Relaxed surfaces of FeGe (P6/mmm)

Miller indices refer to the conventional cell with roughly a = 5.0 Å, c = 4.0 Å. A slab's termination, or an adsorbate's site, needn't be the most stable one. Unless it was free, the lattice is the bulk crystal's, which may come from another functional.

A (0001) slab (24 Fe and 24 Ge atoms), relaxed in r2SCAN:
48
Lattice="4.986 0 0 0 8.636 0 0 0 30.4881" pbc="T T F"
Ge 0 5.767 7.016
Ge 2.493 7.187 7.016
Ge 0 0.045 8.823
Ge 2.493 4.273 8.823
Fe 2.493 0.002 9.093
Fe 0 4.316 9.093
Fe 1.247 6.477 9.128
Fe 3.74 6.477 9.128
Fe 1.247 2.159 9.175
Fe 3.74 2.159 9.175
Ge 2.493 1.424 11.145
Ge 0 2.894 11.145
Ge 0 5.773 11.144
Ge 2.493 7.181 11.144
Fe 2.493 0.002 13.193
Fe 1.247 2.159 13.198
Fe 3.74 2.159 13.198
Fe 0 4.316 13.193
Ge 2.493 4.32 13.206
Fe 1.247 6.477 13.202
Fe 3.74 6.477 13.202
Ge 0 8.634 13.206
Ge 2.493 1.438 15.249
Ge 0 2.88 15.249
Ge 0 5.756 15.24
Ge 2.493 7.198 15.24
Ge 0 0.002 17.282
Fe 1.247 2.159 17.287
Fe 3.74 2.159 17.287
Fe 0 4.32 17.296
Ge 2.493 4.316 17.282
Fe 1.247 6.477 17.291
Fe 3.74 6.477 17.291
Fe 2.493 8.634 17.296
Ge 2.493 1.455 19.345
Ge 0 2.863 19.345
Ge 0 5.742 19.344
Ge 2.493 7.212 19.344
Fe 1.247 6.477 21.314
Fe 3.74 6.477 21.314
Fe 1.247 2.159 21.361
Fe 3.74 2.159 21.361
Fe 0 4.32 21.396
Fe 2.493 8.634 21.396
Ge 2.493 4.363 21.666
Ge 0 8.591 21.666
Ge 2.493 1.448 23.473
Ge 0 2.87 23.473

A (10-10) slab (18 Fe and 18 Ge atoms), relaxed in r2SCAN:
36
Lattice="4.986 0 0 0 8.1741 0 0 0 27.094" pbc="T T F"
Ge 0 4.087 7.056
Fe 2.493 4.087 7.226
Ge 2.493 1.989 8.397
Ge 2.493 6.185 8.397
Fe 1.274 0 9.298
Fe 3.712 0 9.298
Fe 1.254 4.087 9.258
Fe 3.732 4.087 9.258
Ge 0 2.033 9.823
Ge 0 6.141 9.823
Fe 0 0 11.401
Ge 2.493 0 11.433
Fe 0 4.087 11.388
Ge 2.493 4.087 11.37
Ge 0 2.04 12.816
Ge 0 6.134 12.816
Fe 1.251 4.087 13.523
Fe 3.735 4.087 13.523
Fe 1.242 0 13.571
Fe 3.744 0 13.571
Ge 2.493 2.047 14.278
Ge 2.493 6.127 14.278
Ge 0 0 15.724
Fe 2.493 0 15.706
Ge 0 4.087 15.661
Fe 2.493 4.087 15.693
Ge 2.493 2.054 17.271
Ge 2.493 6.12 17.271
Fe 1.239 0 17.836
Fe 3.747 0 17.836
Fe 1.219 4.087 17.796
Fe 3.767 4.087 17.796
Ge 0 2.098 18.697
Ge 0 6.076 18.697
Fe 0 0 19.868
Ge 2.493 0 20.038

A (20-21) slab (18 Fe and 18 Ge atoms), relaxed in r2SCAN:
36
Lattice="4.986 0 0 2.493 9.2445 0 0 0 24.3214" pbc="T T F"
Ge 4.986 0.419 7.083
Ge 4.986 7.147 7.292
Fe 2.493 7.234 7.43
Fe 1.247 2.533 7.453
Fe 3.739 2.533 7.453
Ge 2.493 4.745 7.564
Ge 4.986 4.121 8.897
Ge 2.493 1.503 9.284
Fe 3.734 6.229 9.295
Fe 6.238 6.229 9.295
Fe 4.986 1.629 9.356
Ge 2.493 8.387 9.597
Ge 4.986 7.689 10.881
Fe 1.25 0.575 11.242
Fe 3.736 0.575 11.242
Ge 2.493 5.204 11.177
Fe 4.986 5.225 11.194
Ge 4.986 2.734 11.527
Ge 2.493 2.056 12.794
Fe 1.243 4.216 13.08
Fe 3.743 4.216 13.08
Ge 2.493 8.831 13.144
Fe 4.986 8.81 13.127
Ge 4.986 6.346 13.44
Ge 2.493 5.648 14.725
Fe 2.493 3.161 14.965
Ge 4.986 3.288 15.037
Fe 3.734 7.806 15.026
Fe 6.238 7.806 15.026
Ge 2.493 0.669 15.424
Ge 4.986 0.045 16.757
Fe 1.246 2.258 16.868
Fe 3.74 2.258 16.868
Fe 2.493 6.801 16.891
Ge 4.986 6.889 17.029
Ge 2.493 4.372 17.238

A (10-13) slab (48 Fe and 48 Ge atoms), relaxed in r2SCAN:
96
Lattice="4.986 0 0 0 27.1669 0 0 0 24.5337" pbc="T T F"
Fe 1.307 24.901 7.176
Fe 3.679 24.901 7.176
Ge 0 9.023 7.319
Ge 2.493 22.735 7.35
Ge 0 3.286 7.461
Ge 2.493 16.819 7.465
Fe 2.493 9.35 7.774
Fe 0 22.991 7.82
Ge 2.493 1.982 7.877
Ge 0 15.508 7.92
Fe 1.252 20.929 8.444
Fe 3.734 20.929 8.444
Fe 1.26 7.356 8.499
Fe 3.726 7.356 8.499
Ge 0 12.859 8.691
Ge 0 18.84 8.723
Ge 2.493 26.503 8.653
Ge 2.493 5.266 8.76
Fe 0 5.293 9.021
Fe 2.493 18.855 8.999
Ge 2.493 11.453 9.101
Ge 0 25.053 9.217
Fe 1.252 3.275 9.71
Fe 3.734 3.275 9.71
Fe 1.24 16.855 9.717
Fe 3.746 16.855 9.717
Ge 2.493 8.698 10.133
Ge 0 22.227 10.112
Ge 0 1.234 10.279
Fe 2.493 1.204 10.337
Ge 2.493 14.798 10.265
Fe 0 14.801 10.376
Ge 2.493 20.848 10.539
Ge 0 7.275 10.563
Fe 1.256 12.733 10.917
Fe 3.73 12.733 10.917
Fe 1.248 26.326 10.928
Fe 3.738 26.326 10.928
Ge 0 4.59 11.419
Ge 2.493 18.188 11.425
Ge 0 10.687 11.525
Ge 2.493 24.264 11.55
Fe 2.493 10.686 11.587
Fe 0 24.268 11.59
Ge 0 16.844 11.846
Ge 2.493 3.236 11.852
Fe 1.246 8.642 12.282
Fe 3.74 8.642 12.282
Fe 1.246 22.214 12.254
Fe 3.74 22.214 12.254
Ge 2.493 0.453 12.684
Ge 0 14.012 12.69
Fe 0 6.588 12.946
Fe 2.493 20.171 12.948
Ge 2.493 6.592 12.986
Ge 0 20.17 13.01
Ge 2.493 12.668 13.11
Ge 0 26.266 13.116
Fe 1.248 4.53 13.608
Fe 3.738 4.53 13.608
Fe 1.256 18.123 13.618
Fe 3.73 18.123 13.618
Ge 2.493 10.008 13.996
Ge 0 23.581 13.973
Fe 2.493 2.486 14.199
Fe 0 16.056 14.159
Ge 0 2.456 14.257
Ge 2.493 16.058 14.27
Ge 0 8.629 14.423
Ge 2.493 22.158 14.403
Fe 1.252 0.414 14.826
Fe 3.734 0.414 14.826
Fe 1.24 14.001 14.819
Fe 3.746 14.001 14.819
Ge 0 5.803 15.318
Ge 2.493 19.403 15.434
Fe 2.493 12.001 15.537
Fe 0 25.564 15.515
Ge 0 12.016 15.813
Ge 0 17.997 15.844
Ge 2.493 25.59 15.775
Ge 2.493 4.354 15.883
Fe 1.26 23.5 16.036
Fe 3.726 23.5 16.036
Fe 1.252 9.927 16.092
Fe 3.734 9.927 16.092
Ge 0 15.349 16.615
Ge 2.493 1.707 16.659
Fe 0 7.866 16.715
Fe 2.493 21.506 16.761
Ge 0 0.403 17.075
Ge 2.493 14.037 17.07
Ge 2.493 8.122 17.185
Ge 0 21.832 17.216
Fe 1.307 5.955 17.36
Fe 3.679 5.955 17.36
